Relaxed structures: amorphous Ge29Si15Se56

A learned potential made each cell by melting and quenching, and set its density. DFT then relaxed only the atoms.

A cell of the glass (Ge23Se45Si12), relaxed in r2SCAN-D3:
80
Lattice="13.2124 0 0 0 13.2124 0 0 0 13.2124" pbc="T T T"
Se 4.765 0.048 0.05
Ge 12.941 5.671 0.254
Se 1.912 3.029 0.42
Si 6.466 12.023 0.975
Se 12.289 10.746 1.103
Si 0.695 9.1 1.162
Ge 4.169 3.158 1.313
Se 8.465 13.101 1.258
Ge 11.517 3.817 1.353
Si 6.347 5.49 2.041
Se 12.183 1.601 2.081
Se 2.589 9.762 2.132
Se 7.43 3.431 2.302
Se 0.127 7.187 2.328
Si 1.136 2.21 2.416
Ge 10.714 7.303 2.455
Se 4.128 5.49 2.631
Se 2.562 0.435 2.8
Se 6.038 11.485 3.156
Si 8.191 12.225 3.385
Se 7.622 6.745 3.472
Se 9.856 10.655 3.491
Se 10.858 4.895 3.558
Si 8.569 4.684 3.823
Se 1.259 3.821 4.028
Ge 3.676 3.589 4.395
Ge 1.496 9.635 4.502
Se 13.14 11.668 4.455
Si 1.894 12.734 4.785
Se 8.507 0.172 5.286
Ge 6.526 1.706 5.309
Se 11.403 8.213 5.504
Se 3.334 11.105 5.468
Si 9.774 9.743 5.57
Se 8.207 3.851 5.953
Se 7.678 9.069 6.072
Se 1.683 1.04 6.444
Ge 10.524 2.756 6.37
Ge 3.549 5.079 6.591
Se 1.99 6.993 6.942
Se 5.605 6.225 6.955
Ge 12.766 13.19 7.005
Ge 10.096 7.024 7.387
Se 10.172 11.208 7.456
Se 5.588 1.109 7.6
Se 11.585 4.809 7.576
Ge 5.268 11.926 7.564
Ge 4.228 8.145 7.741
Ge 7.628 10.689 7.91
Se 0.568 10.886 8.227
Se 9.526 2.04 8.701
Se 2.988 3.97 8.844
Si 11.714 10.147 8.92
Ge 6.798 3.951 9.092
Se 13.198 1.464 9.212
Si 10.237 4.148 9.34
Ge 1.619 6.154 9.335
Se 11.566 7.941 9.253
Ge 1.729 12.91 9.466
Se 8.576 5.583 9.792
Se 7.598 9.1 9.756
Ge 4.743 5.16 10.044
Se 4.431 11.015 10.091
Se 3.788 7.37 10.19
Ge 11.198 1.261 10.637
Ge 5.459 0.766 10.72
Se 7.625 12.715 10.746
Si 6.57 10.73 10.934
Se 11.124 11.151 10.908
Se 11.565 3.806 11.177
Se 6.78 2.8 11.483
Se 1.288 12.537 11.985
Se 0.896 8.779 12.075
Si 13.008 10.781 12.167
Ge 5.026 4.31 12.39
Ge 3.454 11.114 12.589
Ge 9.583 4.267 12.927
Se 6.447 6.184 13.114
Se 6.49 9.993 13.12
Se 10.528 6.603 13.196

A cell of the glass (Ge23Se44Si12), relaxed in r2SCAN-D3:
79
Lattice="13.1518 0 0 0 13.1518 0 0 0 13.1518" pbc="T T T"
Se 7.418 7.625 0.057
Se 11.619 10.26 0.112
Se 12.249 4.719 0.288
Ge 4.885 6.964 0.256
Se 2.585 10.266 0.318
Si 3.754 1.773 0.407
Si 6.198 4.232 0.425
Ge 8.377 5.32 0.423
Se 6.062 1.976 0.662
Se 9.649 2.48 0.737
Se 2.438 3.56 0.731
Ge 9.397 10.389 1.314
Se 3.061 0.178 1.924
Ge 10.294 4.573 1.993
Se 5.29 5.4 2.114
Si 2.131 9.166 2.317
Se 0.898 7.131 2.617
Se 4.215 8.872 3.122
Se 6.24 12.081 3.183
Se 10.575 8.359 3.296
Se 9.967 11.859 3.436
Se 0.699 10.527 3.473
Si 4.573 0.373 3.632
Ge 8.027 0.516 3.793
Se 1.3 2.413 3.91
Si 12.729 8.586 3.931
Se 5.325 2.414 4.265
Si 9.57 9.995 4.716
Se 8.431 4.073 4.93
Se 7.449 9.305 4.881
Ge 1.602 6.554 5.191
Ge 3.775 7.744 5.193
Se 5.071 5.819 5.383
Se 3.358 12.666 5.442
Ge 1.146 4.053 5.628
Ge 11.415 1.803 5.74
Ge 10.048 5.85 5.679
Si 1.736 1.125 5.778
Se 12.96 7.853 6.071
Se 7.829 0.178 6.337
Ge 8.227 7.526 6.612
Ge 5.086 1.79 6.662
Se 10.6 10.208 6.726
Se 13.112 0.173 6.762
Se 12.275 3.998 6.782
Se 4.02 9.276 6.95
Se 2.621 2.789 7.185
Si 8.407 3.587 7.152
Ge 6.164 6.287 7.461
Ge 9.546 1.505 7.559
Ge 6.705 11.421 7.576
Ge 8.513 9.617 7.946
Se 6.26 3.859 8.056
Se 9.561 5.28 8.121
Se 2.197 6.253 8.489
Ge 4.255 7.533 8.592
Se 11.995 6.552 9.696
Se 7.17 12.645 9.719
Ge 9.221 0.999 10.026
Si 0.862 7.357 10.018
Se 1.119 9.636 10.038
Se 11.059 12.298 10.004
Ge 13.147 0.755 10.344
Se 9.079 9.289 10.337
Se 11.827 2.883 10.362
Se 4.65 8.824 10.626
Ge 7.555 7.169 10.724
Se 9.205 5.243 11.278
Se 3.4 1.281 11.386
Ge 2.737 3.727 11.44
Ge 7.372 10.894 11.477
Si 2.565 8.894 11.641
Se 5.187 5.031 11.652
Ge 11.119 6.695 12.036
Se 1.686 6.858 12.115
Si 10.992 12.16 12.287
Si 11.494 2.705 12.592
Se 12.6 0.633 13.001
Se 8.834 12.482 12.982

A cell of the glass (Ge23Se45Si12), relaxed in r2SCAN-D3:
80
Lattice="13.2124 0 0 0 13.2124 0 0 0 13.2124" pbc="T T T"
Se 10.622 10.917 0.192
Se 1.355 11.224 0.419
Se 7.715 9.239 0.505
Ge 8.078 11.827 0.581
Ge 13.2 5.785 0.788
Si 5.444 9.513 0.899
Se 1.821 7.471 1.083
Se 11.439 7.345 1.181
Se 4.989 11.678 1.193
Se 10.066 2.683 1.358
Ge 8.8 4.948 1.356
Ge 12.306 12.282 1.38
Se 3.716 3.88 1.927
Ge 13.099 8.785 2.309
Se 6.591 1.371 2.403
Ge 7.563 7.19 2.573
Se 5.096 8.107 2.745
Se 2.5 0.616 3.007
Si 5.591 3.268 3.122
Ge 13.165 5.144 3.32
Ge 8.736 2.09 3.52
Se 7.261 4.775 3.539
Si 2.837 2.723 3.717
Se 9.703 12.845 3.822
Ge 12.108 0.726 3.937
Se 10.901 4.749 4.026
Se 2.762 10.37 4.119
Se 0.63 7.295 4.366
Se 10.572 9.253 4.445
Si 4.818 9.631 4.588
Se 6.584 11.106 4.576
Se 0.998 3.545 4.78
Ge 8.356 8.153 4.89
Se 13.111 11.948 5.078
Se 4.601 3.031 5.163
Ge 2.413 12.622 5.22
Si 11.939 7.874 5.561
Si 10.846 5.9 5.982
Ge 5.459 13.043 6.049
Si 9.531 0.254 6.059
Se 11.221 1.793 6.239
Se 7.564 1.331 6.395
Se 5.121 8.337 6.372
Se 8.703 6.299 6.483
Ge 7.272 9.681 6.636
Ge 12.383 12.946 7.359
Se 10.106 11.82 7.451
Se 12.705 8.715 7.563
Se 11.991 4.871 7.705
Se 5.514 11.933 8.242
Se 3.422 2.927 8.393
Se 2.157 6.361 8.575
Si 13.123 6.69 8.551
Ge 7.316 0.137 9.131
Se 6.594 4.736 9.293
Ge 10.12 7.219 9.563
Si 2.259 4.373 9.703
Si 4.996 3.272 10.034
Se 9.636 9.6 10.08
Se 12.97 11.117 10.262
Se 0.281 3.401 10.384
Se 12.454 7.106 10.724
Se 9.54 2.781 10.764
Se 5.837 1.422 10.935
Ge 7.415 9.166 11.005
Ge 10.659 11.791 11.005
Se 2.426 0.515 11.071
Si 8.039 4.439 11.063
Se 7.204 11.684 11.358
Se 3.625 4.426 11.539
Se 8.985 6.413 11.652
Ge 11.879 4.847 11.819
Si 0.699 12.487 11.774
Ge 4.639 11.611 11.869
Se 4.359 8.875 12.202
Ge 1.703 8.992 12.285
Ge 1.521 2.354 12.477
Se 12.445 0.794 12.682
Ge 8.36 1.791 12.895
Se 6.937 3.964 13.05

A cell of the glass (Ge23Se44Si12), relaxed in r2SCAN-D3:
79
Lattice="13.1518 0 0 0 13.1518 0 0 0 13.1518" pbc="T T T"
Se 9.368 3.663 0.528
Ge 5.475 3.056 0.739
Se 12.938 6.928 0.669
Si 3.674 12.733 0.972
Ge 2.925 8.7 1.13
Si 0.5 11.367 1.347
Ge 6.401 7.092 1.413
Ge 6.394 10.713 1.621
Se 1.606 0.194 1.77
Se 11.378 11.767 1.798
Se 0.538 3.567 2.089
Si 2.728 4.184 2.077
Se 8.627 8.088 2.141
Ge 11.929 8.386 2.406
Si 0.373 5.821 2.533
Se 5.064 8.866 2.612
Se 5.247 12.616 2.589
Ge 11.268 1.057 2.697
Se 1.257 9.792 2.8
Se 4.185 2.683 2.871
Ge 8.327 10.224 3.132
Se 2.602 6.149 3.216
Se 9.009 0.57 3.699
Se 7.124 5.545 4.06
Se 12.116 6.541 4.104
Se 12.455 0.193 4.861
Ge 6.262 3.614 5.316
Si 10.271 0.316 5.544
Ge 7.65 10.357 5.927
Se 3.872 10.964 5.91
Se 8.918 8.028 6.04
Si 7.163 6.455 6.119
Se 3.114 2.12 6.185
Ge 3.915 4.4 6.292
Se 2.035 7.736 6.268
Se 6.428 0.4 6.439
Ge 12.723 2.356 6.462
Se 5.381 7.798 6.484
Se 9.767 11.545 6.806
Se 10.235 2.024 6.997
Ge 12.92 8.471 6.956
Si 2.543 9.7 7.318
Se 7.056 4.673 7.506
Se 0.543 10.719 7.545
Si 5.078 12.084 7.478
Se 10.601 5.745 8.06
Ge 10.342 8.241 8.058
Si 2.594 1.583 8.337
Ge 8.147 12.946 8.295
Ge 2.839 5.39 8.419
Se 6.727 10.731 8.47
Se 0.381 1.296 8.6
Ge 4.659 7.136 8.712
Se 3.653 12.816 9.138
Se 3.477 9.177 9.359
Se 3.654 3.219 9.677
Se 13.003 7.927 9.804
Si 11.727 6.037 9.968
Ge 8.717 8.201 10.148
Se 9.578 3.003 10.215
Ge 6.465 7.152 10.465
Ge 1.615 6.308 10.598
Se 13.058 4.474 10.816
Ge 9.496 11.898 10.9
Se 6.625 4.926 11.349
Se 10.036 6.601 11.604
Si 8.845 4.579 11.653
Ge 2.451 2.559 11.902
Se 8.837 9.768 11.996
Si 9.876 1.937 12.24
Ge 6.122 10.668 12.198
Se 5.453 8.235 12.348
Se 0.28 10.799 12.306
Se 12.048 1.295 12.37
Se 4.473 1.076 12.515
Ge 11.438 12.118 12.459
Se 8.377 0.273 12.578
Se 3.461 10.867 12.867
Se 3.522 4.615 13.085

A cell of the glass (Ge23Se45Si12), relaxed in r2SCAN-D3:
80
Lattice="13.2124 0 0 0 13.2124 0 0 0 13.2124" pbc="T T T"
Ge 8.956 9.014 0.104
Se 5.089 8.386 0.341
Si 7.218 1.63 0.352
Se 8.743 3.339 0.384
Ge 8.681 6.458 0.564
Si 2.839 8.569 0.596
Se 11.17 6.034 1.388
Ge 12.378 11.426 1.351
Ge 11.792 3.514 1.461
Ge 2.881 3.745 1.598
Se 1.957 6.812 1.72
Se 2.784 10.449 1.939
Se 3.247 1.248 2.003
Ge 8.422 10.327 2.157
Si 4.907 9.549 2.302
Se 6.227 11.361 2.531
Se 6.713 1.587 2.601
Si 8.357 3.142 2.63
Se 10.201 11.808 2.879
Se 0.647 3.685 3.069
Se 12.525 8.866 3.237
Se 0.056 12.77 3.409
Ge 1.503 1.42 3.497
Se 10.417 2.685 3.642
Si 3.362 6.631 3.571
Se 4.115 4.546 3.684
Se 7.75 4.935 3.866
Se 8.887 8.671 3.884
Se 5.121 8.12 4.044
Si 10.796 9.939 4.252
Ge 1.288 9.971 4.302
Si 9.635 4.412 5.071
Se 1.839 7.266 5.188
Ge 3.269 12.193 5.188
Se 10.911 6.209 5.382
Ge 6.936 10.383 5.604
Se 2.353 1.317 5.755
Se 12.601 2.923 6.498
Ge 11.147 10.88 6.483
Se 8.856 11.882 6.489
Ge 0.106 13.057 6.511
Se 5.287 12.224 6.666
Se 8.912 3.34 6.98
Se 1.767 11.128 6.987
Ge 0.126 5.279 7.337
Ge 3.226 7.076 7.258
Ge 9.668 6.613 7.575
Se 7.013 8.637 7.552
Se 3.701 4.777 7.792
Si 10.984 3.194 8.006
Se 10.747 8.938 8.085
Ge 4.671 8.933 8.224
Ge 3.832 11.418 8.531
Se 1.358 7.872 8.649
Ge 8.659 10.363 8.643
Ge 0.002 0.647 8.916
Se 11.423 5.262 8.989
Se 3.815 1.312 9.053
Ge 1.691 4.365 9.121
Se 11.066 1.621 9.635
Se 6.9 12.976 9.759
Si 1.736 2.055 9.859
Se 4.733 7.611 10.266
Se 0.238 11.895 10.359
Si 2.494 7.385 10.563
Si 5.077 0.666 10.846
Ge 10.994 11.755 11.211
Se 2.017 5.327 11.357
Se 9.254 6.302 11.385
Se 7.499 9.66 11.461
Si 6.822 11.797 11.717
Ge 11.541 6.688 12.044
Se 1.641 9.03 11.978
Se 1.699 1.905 12.109
Se 5.66 2.487 12.124
Se 4.605 12.129 12.262
Ge 0.938 12.821 12.637
Se 11.214 9.566 12.685
Se 11.675 0.154 13.081
Se 8.305 12.861 13.104

A cell of the glass (Ge23Se44Si12), relaxed in r2SCAN-D3:
79
Lattice="13.1518 0 0 0 13.1518 0 0 0 13.1518" pbc="T T T"
Se 5.459 9.266 0.077
Se 12.859 9.325 0.365
Se 5.303 1.332 0.562
Se 8.555 3.184 0.832
Si 6.197 3.365 0.932
Ge 0.305 11.761 0.957
Ge 6.562 11.357 1.08
Se 12.073 2.515 1.625
Se 0.34 5.917 1.585
Se 9.009 6.738 1.931
Se 2.58 2.853 2.176
Se 8.477 10.115 2.38
Si 0.529 3.825 2.535
Si 8.335 4.599 2.594
Se 6.116 4.386 3.014
Ge 7.015 8.143 2.971
Se 3.164 12.339 3.068
Se 8.077 0.331 3.538
Si 0.285 6.518 3.764
Se 2.14 7.87 3.795
Ge 10.566 0.081 3.901
Si 2.606 1.253 3.851
Ge 0.846 11.73 3.859
Si 9.749 6.731 4.167
Se 9.733 4.432 4.394
Se 11.707 7.837 4.517
Ge 7.877 11.183 4.64
Se 0.32 4.459 4.765
Se 0.663 0.891 4.929
Se 4.343 1.985 5.211
Se 8.103 7.769 5.268
Se 10.371 11.137 5.512
Ge 7.87 1.688 5.744
Si 2.457 8.718 5.889
Se 10.561 1.449 6.149
Se 4.656 9.156 6.105
Ge 3.854 11.69 6.08
Se 1.5 10.74 6.343
Ge 3.124 5.318 7.033
Si 9.807 12.671 7.132
Se 7.573 12.866 7.312
Si 3.799 1.935 7.45
Ge 6.014 5.5 7.466
Se 1.525 7.283 7.473
Se 5.832 2.917 8.087
Se 2.058 3.288 8.093
Ge 9.394 3.171 8.404
Se 10.133 8.908 8.409
Se 3.556 13.102 8.449
Se 8.266 5.828 8.775
Se 11.657 3.644 9.025
Ge 0.06 13.021 9.045
Ge 3.426 8.363 9.096
Se 4.333 6.009 9.25
Se 10.629 12.655 9.293
Se 6.498 9.3 9.442
Si 8.403 7.999 9.558
Se 0.21 10.317 9.696
Ge 6.357 1.238 9.974
Ge 10.951 10.304 10.203
Ge 0.814 5.934 10.367
Se 8.543 2.304 10.628
Ge 2.312 2.212 10.853
Ge 10.945 4.528 11.202
Ge 8.37 4.72 11.386
Se 11.908 6.705 11.368
Se 2.36 7.819 11.409
Ge 0.379 0.726 11.459
Ge 4.772 2.437 11.541
Si 7.013 9.577 11.678
Se 8.684 7.977 11.821
Si 1.13 9.755 11.789
Se 7.862 11.665 12.03
Se 1.487 4.156 12.175
Ge 12.492 2.887 12.332
Se 5.226 4.654 12.503
Se 2.31 11.513 12.49
Ge 10.395 10.475 12.795
Se 11.444 12.712 12.905
